Relaxed crystal structures

CrI2 (Cmc21), relaxed in r2SCAN+rVV10:
{"group": "Cmc2_1", "cell": {"a": 3.928, "b": 7.53, "c": 13.534}, "sites": [["Cr", "4a", 0, 0.1626, 0], ["I", "4a", 0, 0.2069, 0.3785], ["I", "4a", 0, 0.4685, 0.6215]]}

CrI2 (I41/amd), relaxed in r2SCAN+rVV10:
{"group": "I4_1/amd", "origin": 2, "cell": {"a": 7.92, "c": 12.714}, "sites": [["Cr", "8c", 0, 0, 0], ["I", "16h", 0, 0.0088, 0.7473]]}

CrI2 (P63/mcm), relaxed in r2SCAN+rVV10:
{"group": "P6_3/mcm", "cell": {"a": 6.847, "c": 13.915}, "sites": [["Cr", "2b", 0, 0, 0], ["Cr", "4c", "1/3", "2/3", 0.25], ["I", "12k", 0.3381, 0, 0.1184]]}

CrI2 (Immm), relaxed in r2SCAN+rVV10:
{"group": "Immm", "cell": {"a": 3.9, "b": 7.623, "c": 7.794}, "sites": [["Cr", "2a", 0, 0, 0], ["I", "4j", 0.5, 0, 0.2412]]}
